Relaxed structures: Pm-3m Ca3BiN(110) on Pm-3m BaSnO3(110)

2 cells of Ca3BiN(110) on 3 of BaSnO3(110), with [1-10] along [1-11]; the film is strained by +3.5% and +3.5% in the plane and −1.3% along its normal. The learned potential PET-MAD placed the film on the substrate, for up to three pairs of terminations. DFT then relaxed up to 6 Å on each side of the interface, with the rest of the substrate held and the rest of the film rigid, and the same atoms of each slab alone.

The interface (21 Ba, 14 Bi, 42 Ca, 14 N, 63 O and 21 Sn atoms), relaxed in r2SCAN+rVV10:
175
Lattice="4.1233 5.8312 0 -8.2465 5.8312 0 0 0 57.6" pbc="T T F"
O -6.184 4.471 6.743
O -2.061 4.47 6.743
O 2.063 4.471 6.743
Ba -4.122 5.684 7.751
Ba 0.001 5.684 7.751
Ba -4.122 11.515 7.751
O 0.001 2.621 7.895
O -4.122 8.452 7.895
O 0.001 8.452 7.895
Sn -2.06 2.974 7.992
Sn 2.063 2.974 7.992
Sn -2.06 8.805 7.992
O -6.185 7.136 9.191
O -2.061 7.136 9.191
O 2.062 7.136 9.191
O -2.065 4.23 9.563
O 2.058 4.23 9.563
O -2.065 10.061 9.563
O -0.001 0.017 10.822
Sn -6.185 5.826 10.826
O -4.124 5.848 10.822
Sn -2.062 5.826 10.826
O -0.001 5.848 10.822
Sn 2.061 5.826 10.826
Ba -0.002 2.889 10.873
Ba -4.126 8.72 10.873
Ba -0.003 8.72 10.873
O -2.062 1.458 12.295
O -6.185 4.373 12.295
O -2.062 4.373 12.295
O 2.062 4.373 12.295
O -6.185 7.289 12.295
O -2.062 7.289 12.295
Ba 0 0 13.753
O -4.123 2.916 13.753
Sn -2.062 2.916 13.753
O 0 2.916 13.753
Sn 2.062 2.916 13.753
Ba -4.123 5.831 13.753
Ba 0 5.831 13.753
O -4.123 8.747 13.753
Sn -2.062 8.747 13.753
O -2.062 1.458 15.211
O -6.185 4.373 15.211
O -2.062 4.373 15.211
O 2.062 4.373 15.211
O -6.185 7.289 15.211
O -2.062 7.289 15.211
O 0 0 16.669
Ba -4.123 2.916 16.669
Ba 0 2.916 16.669
Sn -6.185 5.831 16.669
O -4.123 5.831 16.669
Sn -2.062 5.831 16.669
O 0 5.831 16.669
Sn 2.062 5.831 16.669
Ba -4.123 8.747 16.669
O -2.062 1.458 18.126
O -6.185 4.373 18.126
O -2.062 4.373 18.126
O 2.062 4.373 18.126
O -6.185 7.289 18.126
O -2.062 7.289 18.126
Ba 0 0 19.584
O -4.123 2.916 19.584
Sn -2.062 2.916 19.584
O 0 2.916 19.584
Sn 2.062 2.916 19.584
Ba -4.123 5.831 19.584
Ba 0 5.831 19.584
O -4.123 8.747 19.584
Sn -2.062 8.747 19.584
O -2.062 1.458 21.042
O -6.185 4.373 21.042
O -2.062 4.373 21.042
O 2.062 4.373 21.042
O -6.185 7.289 21.042
O -2.062 7.289 21.042
Ba 0.029 2.907 22.513
Sn -6.197 5.839 22.479
Sn -2.023 5.83 22.522
O 0.009 5.843 22.464
Sn 2.043 5.806 22.5
O 4.104 5.836 22.523
Ba -4.151 8.746 22.46
Ba 0.009 8.733 22.474
O -4.102 5.846 22.552
O 2.014 4.264 23.868
O -2.065 10.177 23.859
O -1.975 4.385 24.043
O -6.198 7.211 24.043
O 2.026 7.205 24.04
O -1.957 7.206 24.11
O -4.071 8.619 25.246
Ba -4.198 5.94 25.269
Ba -4.158 11.504 25.346
Sn -2.058 2.856 25.413
O -4.131 3.078 25.441
Sn -2.065 8.843 25.36
Sn -6.13 8.779 25.545
O -0.005 2.696 25.657
Ba 0.159 5.774 25.675
O 2.152 4.595 26.604
O -6.176 4.423 26.79
O -2.363 1.858 27.137
Ca -4.035 3.821 27.74
Ca -0.149 1.948 27.94
Bi -5.088 7.275 28.943
Ca -2.988 10.245 28.91
Bi -1.031 4.566 29.288
Ca 1.165 7.1 29.284
N 3.403 6.014 29.399
N -0.753 8.721 29.482
Ca 2.266 4.301 30.628
Ca -2.049 7.283 30.672
Ca -3.998 4.345 30.994
Ca 0.222 1.399 31.052
N 1.244 2.99 32.609
Ca -0.813 4.482 32.557
N -2.964 5.933 32.626
Ca -4.949 7.383 32.617
Bi -2.921 10.248 32.612
Bi 1.234 7.351 32.674
Ca 0.192 1.548 34.283
Ca -3.931 4.464 34.283
Ca 2.254 4.464 34.283
Ca -1.869 7.379 34.283
Bi -0.839 4.464 35.985
N 3.285 5.921 35.985
Bi -4.962 7.379 35.985
Ca 1.223 7.379 35.985
N -0.839 8.837 35.985
Ca -2.9 10.295 35.985
Ca 0.192 1.548 37.687
Ca -3.931 4.464 37.687
Ca 2.254 4.464 37.687
Ca -1.869 7.379 37.687
N 1.223 3.006 39.389
Ca -0.839 4.464 39.389
N -2.9 5.921 39.389
Ca -4.962 7.379 39.389
Bi 1.223 7.379 39.389
Bi -2.9 10.295 39.389
Ca 0.192 1.548 41.091
Ca -3.931 4.464 41.091
Ca 2.254 4.464 41.091
Ca -1.869 7.379 41.091
Bi -0.839 4.464 42.793
N 3.285 5.921 42.793
Bi -4.962 7.379 42.793
Ca 1.223 7.379 42.793
N -0.839 8.837 42.793
Ca -2.9 10.295 42.793
Ca 0.192 1.548 44.495
Ca -3.931 4.464 44.495
Ca 2.254 4.464 44.495
Ca -1.869 7.379 44.495
N 1.225 3.009 46.167
Ca -0.826 4.485 46.184
N -2.898 5.924 46.167
Bi 1.18 7.328 46.152
Ca -4.949 7.401 46.184
Bi -2.944 10.243 46.152
Ca 0.135 1.47 47.709
Ca -3.988 4.386 47.709
Ca 2.17 4.345 48.102
Ca -1.953 7.26 48.102
N 3.365 6.048 49.503
Ca 1.152 7.28 49.501
N -0.758 8.964 49.503
Ca -2.971 10.196 49.501
Bi -0.918 4.361 49.6
Bi -5.041 7.277 49.6
Ca 0.236 1.622 50.879
Ca -3.888 4.538 50.879

The strained slab of Pm-3m Ca3BiN(110) alone (14 Bi, 42 Ca and 14 N atoms), relaxed in r2SCAN+rVV10:
70
Lattice="4.1233 5.8312 0 -8.2465 5.8312 0 0 0 36" pbc="T T F"
Ca 0.311 1.62 6.508
Ca -3.811 4.538 6.508
Bi -0.869 4.324 7.78
Bi -4.992 7.24 7.78
N 3.429 6.034 7.871
Ca 1.216 7.27 7.885
N -0.694 8.951 7.87
Ca -2.903 10.183 7.885
Ca 2.223 4.321 9.27
Ca -1.901 7.235 9.276
Ca 0.188 1.443 9.667
Ca -3.935 4.36 9.667
N 1.277 2.983 11.193
Ca -0.768 4.462 11.198
N -2.845 5.899 11.192
Bi 1.242 7.308 11.21
Ca -4.893 7.38 11.198
Bi -2.88 10.224 11.21
Ca 0.252 1.532 12.893
Ca -3.871 4.447 12.893
Ca 2.313 4.447 12.893
Ca -1.81 7.363 12.893
Bi -0.779 4.447 14.595
N 3.344 5.905 14.595
Bi -4.902 7.363 14.595
Ca 1.283 7.363 14.595
N -0.779 8.821 14.595
Ca -2.841 10.279 14.595
Ca 0.252 1.532 16.297
Ca -3.871 4.447 16.297
Ca 2.313 4.447 16.297
Ca -1.81 7.363 16.297
N 1.283 2.99 17.999
Ca -0.779 4.447 17.999
N -2.841 5.905 17.999
Ca -4.902 7.363 17.999
Bi 1.283 7.363 17.999
Bi -2.841 10.279 17.999
Ca 0.252 1.532 19.701
Ca -3.871 4.447 19.701
Ca 2.313 4.447 19.701
Ca -1.81 7.363 19.701
Bi -0.779 4.447 21.403
N 3.344 5.905 21.403
Bi -4.902 7.363 21.403
Ca 1.283 7.363 21.403
N -0.779 8.821 21.403
Ca -2.841 10.279 21.403
Ca 0.252 1.532 23.105
Ca -3.871 4.447 23.105
Ca 2.313 4.447 23.105
Ca -1.81 7.363 23.105
N 1.284 2.992 24.777
Ca -0.766 4.469 24.794
N -2.839 5.908 24.777
Bi 1.239 7.311 24.762
Ca -4.889 7.385 24.794
Bi -2.884 10.227 24.762
Ca 0.195 1.454 26.319
Ca -3.929 4.369 26.319
Ca 2.23 4.329 26.712
Ca -1.893 7.244 26.712
N 3.425 6.032 28.113
Ca 1.211 7.264 28.111
N -0.698 8.948 28.113
Ca -2.912 10.18 28.111
Bi -0.858 4.345 28.21
Bi -4.982 7.261 28.21
Ca 0.295 1.606 29.489
Ca -3.828 4.522 29.489
